Relaxed surfaces of MgMnTi2O6 (R3)

Miller indices refer to the conventional cell with roughly a = 5.2 Å, c = 14.2 Å. A slab's termination, or an adsorbate's site, needn't be the most stable one. Unless it was free, the lattice is the bulk crystal's, which may come from another functional.

A (0001) slab (6 Mg, 6 Mn, 36 O and 12 Ti atoms), relaxed in r2SCAN+U with the first 20 atoms held:
60
Lattice="5.1076 0 0 0 8.8467 0 0 0 28.0582" pbc="T T F"
Mg 2.554 1.474 12.031
Mg 0 5.898 12.031
O 4.382 1.544 12.972
O 1.579 3.023 12.972
O 4.254 4.28 12.972
O 1.828 5.967 12.972
O 4.133 7.447 12.972
O 1.7 8.703 12.972
Ti 0 0 13.764
Ti 2.554 4.423 13.764
Ti 0 2.949 14.34
Ti 2.554 7.372 14.34
O 0.636 1.396 15.184
O 3.445 3.175 15.184
O 1.027 4.276 15.184
O 3.189 5.819 15.184
O 0.891 7.598 15.184
O 3.581 8.699 15.184
Mn 2.554 1.474 16.028
Mn 0 5.898 16.028
Mg 0.001 2.949 7.963
Mg 2.554 7.372 7.963
O 1.589 0.122 8.276
O 4.209 1.315 8.276
O 1.866 2.987 8.276
O 4.143 4.545 8.276
O 1.655 5.738 8.276
O 4.419 7.41 8.276
Ti 2.554 1.475 9.115
Ti 0 5.898 9.115
Ti 0 0 9.554
Ti 2.554 4.424 9.554
O 3.445 0.194 10.47
O 1 1.343 10.47
O 3.217 2.886 10.47
O 0.892 4.618 10.47
O 3.554 5.767 10.47
O 0.663 7.31 10.47
Mn 0 2.949 11.394
Mn 2.553 7.372 11.394
Mg 5.107 0 16.715
Mg 2.553 4.423 16.715
O 1.816 0.053 17.655
O 4.153 1.548 17.655
O 1.689 2.824 17.654
O 4.37 4.476 17.655
O 1.6 5.971 17.655
O 4.243 7.247 17.654
Ti 0 2.95 18.544
Ti 2.553 7.373 18.544
Ti 2.553 1.476 18.977
Ti 0 5.899 18.977
O 0.921 1.681 19.843
O 3.548 2.788 19.842
O 0.638 4.38 19.841
O 3.475 6.105 19.843
O 0.994 7.211 19.842
O 3.192 8.804 19.841
Mn 5.107 0.002 20.237
Mn 2.553 4.425 20.237

A (10-14) slab (4 Mg, 4 Mn, 24 O and 8 Ti atoms), relaxed in r2SCAN+U with the first 18 atoms held:
40
Lattice="5.1076 0 0 0 7.5294 0 0 0 25.4606" pbc="T T F"
O 0.636 1.443 10.821
O 4.254 5.077 10.881
Ti 0 3.184 11.125
Mg 0 6.93 11.149
Mn 2.554 0.98 11.531
Ti 2.554 4.697 11.591
O 3.445 2.837 11.927
O 1.828 6.399 11.93
O 1.027 3.699 12.611
O 4.133 0.029 12.849
O 1.7 1.013 13.63
O 3.189 4.908 13.571
Mg 2.554 2.865 13.899
Ti 2.554 6.649 13.875
Ti 0 0.633 14.34
Mn 0 4.445 14.28
O 4.382 2.335 14.68
O 0.891 6.302 14.677
O 4.085 0.6 7.444
O 1.73 1.653 8.125
O 3.112 5.441 8.07
Ti 2.716 7.245 8.382
Mg 2.62 3.414 8.551
Ti 0.082 1.196 8.761
Mn 5.001 5.118 8.86
O 4.462 2.997 9.109
O 0.898 6.897 9.071
O 3.591 0.176 9.911
O 1.567 4.115 10.096
O 3.576 7.149 15.362
O 1.558 3.548 15.533
O 0.572 0.784 16.383
O 4.232 4.477 16.467
Mg 0.1 6.243 16.534
Ti 5.023 2.621 16.722
Mn 2.488 0.386 17.004
Ti 2.392 4.089 17.07
O 3.387 2.186 17.4
O 1.902 5.862 17.369
O 1.038 3.187 18.02

A (10-17) slab (12 Mg, 12 Mn, 72 O and 24 Ti atoms), relaxed in r2SCAN+U with the first 48 atoms held:
120
Lattice="10.2153 0 0 -2.5538 11.3328 0 0 0 26.3663" pbc="T T F"
Mg 0 0.753 11.334
Mg 5.108 0.753 11.334
Mn 2.554 2.378 11.32
Mn 7.661 2.378 11.32
O 3.445 4.275 11.254
O 8.553 4.275 11.254
O 1.7 10.223 11.523
O 6.807 10.223 11.523
O 1.027 5.278 11.709
O 6.135 5.278 11.709
O 1.828 0.427 12.22
O 6.936 0.427 12.22
Ti 2.554 8.446 12.219
Ti 7.661 8.446 12.219
O 3.189 6.683 12.346
O 8.297 6.683 12.346
Ti 0 10.027 12.303
Ti 5.108 10.027 12.303
O 4.133 1.774 12.831
O 9.241 1.774 12.831
Mn 0 6.406 13.147
Mn 5.108 6.406 13.147
O 0.891 8.303 13.081
O 5.999 8.303 13.081
Mg 2.554 4.781 13.16
Mg 7.661 4.781 13.16
O 1.7 2.919 13.349
O 6.807 2.919 13.349
O -1.527 9.306 13.536
O 3.581 9.306 13.536
Ti 2.554 1.142 14.046
Ti 7.661 1.142 14.046
O -0.725 4.456 14.046
O 4.382 4.456 14.046
Ti 0 2.722 14.13
Ti 5.108 2.722 14.13
O 0.636 10.712 14.173
O 5.743 10.712 14.173
O 1.579 5.803 14.657
O 6.687 5.803 14.657
O 0.891 0.999 14.908
O 5.999 0.999 14.908
Mg 0 8.81 14.987
Mg 5.108 8.81 14.987
Mn 2.554 10.435 14.974
Mn 7.661 10.435 14.974
O -0.854 6.947 15.176
O 4.254 6.947 15.176
O 4.009 0.875 7.463
O 9.116 0.875 7.463
O 1.641 1.968 7.826
O 6.749 1.968 7.827
Mg 2.509 3.636 8.206
Mg 7.617 3.636 8.206
Ti 2.63 0.284 8.597
Ti 7.738 0.284 8.597
Ti -0.027 1.801 8.596
Ti 5.08 1.801 8.597
O -0.729 3.567 8.568
O 4.378 3.567 8.568
O 0.489 9.796 8.708
O 5.597 9.796 8.708
O 1.627 5.028 9.195
O 6.735 5.028 9.195
O 0.839 0.134 9.4
O 5.947 0.134 9.4
Mn 2.392 9.728 9.556
Mn 7.5 9.728 9.556
O -0.855 6.239 9.717
O 4.252 6.239 9.717
Mg 0.026 8.031 9.693
Mg 5.133 8.031 9.693
O 3.537 1.148 9.942
O 8.645 1.148 9.942
Ti 0.026 4.424 10.295
Ti 5.133 4.424 10.295
O 1.885 7.764 10.305
O 6.993 7.764 10.306
O 0.663 2.638 10.483
O 5.77 2.637 10.483
Ti 2.593 5.971 10.495
Ti 7.701 5.971 10.495
O -1 9.084 11.013
O 4.108 9.084 11.014
O 3.589 2.009 15.347
O 8.696 2.009 15.347
Ti -0.028 5.195 15.868
Ti 5.079 5.195 15.868
O 1.802 8.5 15.886
O 6.909 8.5 15.886
O 0.6 3.375 16.07
O 5.708 3.375 16.07
Ti 2.533 6.753 16.072
Ti 7.64 6.753 16.072
O -0.935 9.934 16.413
O 4.172 9.934 16.413
Mg 0.163 1.443 16.717
Mg 5.271 1.443 16.717
O 3.432 4.96 16.677
O 8.539 4.96 16.677
Mn 2.538 3.148 16.756
Mn 7.646 3.148 16.756
O 1.744 11.087 17.016
O 6.851 11.087 17.016
O 0.96 6.079 17.173
O 6.068 6.079 17.173
O 1.969 1.329 17.626
O 7.077 1.329 17.626
Ti -0.071 10.871 17.747
Ti 5.037 10.871 17.747
O 3.228 7.589 17.803
O 8.336 7.589 17.804
Ti 2.581 9.384 17.769
Ti 7.688 9.384 17.769
Mn 0.053 7.53 18.189
Mn 5.16 7.529 18.19
O 0.935 9.254 18.588
O 6.042 9.254 18.588
O -1.437 10.273 18.893
O 3.671 10.274 18.893

A (01-12) slab (4 Mg, 4 Mn, 24 O and 8 Ti atoms), relaxed in r2SCAN+U with the first 17 atoms held:
40
Lattice="5.1076 0 0 0 5.532 0 0 0 28.3655" pbc="T T F"
Ti 2.554 1.497 11.517
Mn 0 4.198 11.476
O 1.579 0.08 12.279
O 1.027 2.619 12.398
Ti 0 1.198 13.071
Mg 2.554 3.99 13.087
O 3.445 2.033 13.33
O 4.382 4.823 13.531
O 0.636 1.084 14.835
O 1.7 3.924 14.958
Mn 2.554 1.84 15.218
Ti 0 4.671 15.259
O 4.133 3.254 16.021
O 3.581 0.261 16.141
Mg 0 1.632 16.83
Ti 2.554 4.372 16.814
O 0.891 5.207 17.072
O 0.654 0.156 7.361
O 1.66 3.03 7.525
Mn 2.426 1.064 7.735
Ti 0.201 4.029 7.927
O 4.091 2.465 8.43
O 3.544 5.02 8.587
Mg 5.054 0.911 9.307
Ti 2.669 3.511 9.261
O 0.903 4.352 9.617
O 1.817 1.622 9.798
O 3.211 3.434 11.056
O 4.253 0.755 11.195
O 1.805 2.483 17.307
O 3.212 4.291 18.549
O 4.251 1.632 18.658
Mn 0.07 4.895 19.005
Ti 2.462 2.352 19.075
O 1.621 0.859 19.803
O 1.107 3.41 20.01
Ti 4.928 1.845 20.388
Mg 2.702 4.781 20.501
O 3.522 2.909 20.774
O 4.381 0.219 20.933
